Relaxed crystal structures

Hf4NiGa (P4/mcc), relaxed in PBEsol:
{"group": "P4/mcc", "cell": {"a": 6.51, "c": 5.171}, "sites": [["Hf", "8m", 0.1503, 0.3324, 0], ["Ni", "2a", 0, 0, 0.25], ["Ga", "2c", 0.5, 0.5, 0.25]]}

Hf2Ir (Pnma), relaxed in r2SCAN:
{"group": "Pnma", "cell": {"a": 6.569, "b": 4.489, "c": 8.102}, "sites": [["Hf", "4c", 0.0087, 0.25, 0.1749], ["Hf", "4c", 0.1493, 0.25, 0.5816], ["Ir", "4c", 0.2442, 0.25, 0.9113]]}

HfWRe (I4mm), relaxed in r2SCAN:
{"group": "I4mm", "cell": {"a": 3.188, "c": 10.018}, "sites": [["Hf", "2a", 0, 0, 0], ["W", "2a", 0, 0, 0.3196], ["Re", "2a", 0, 0, 0.673]]}
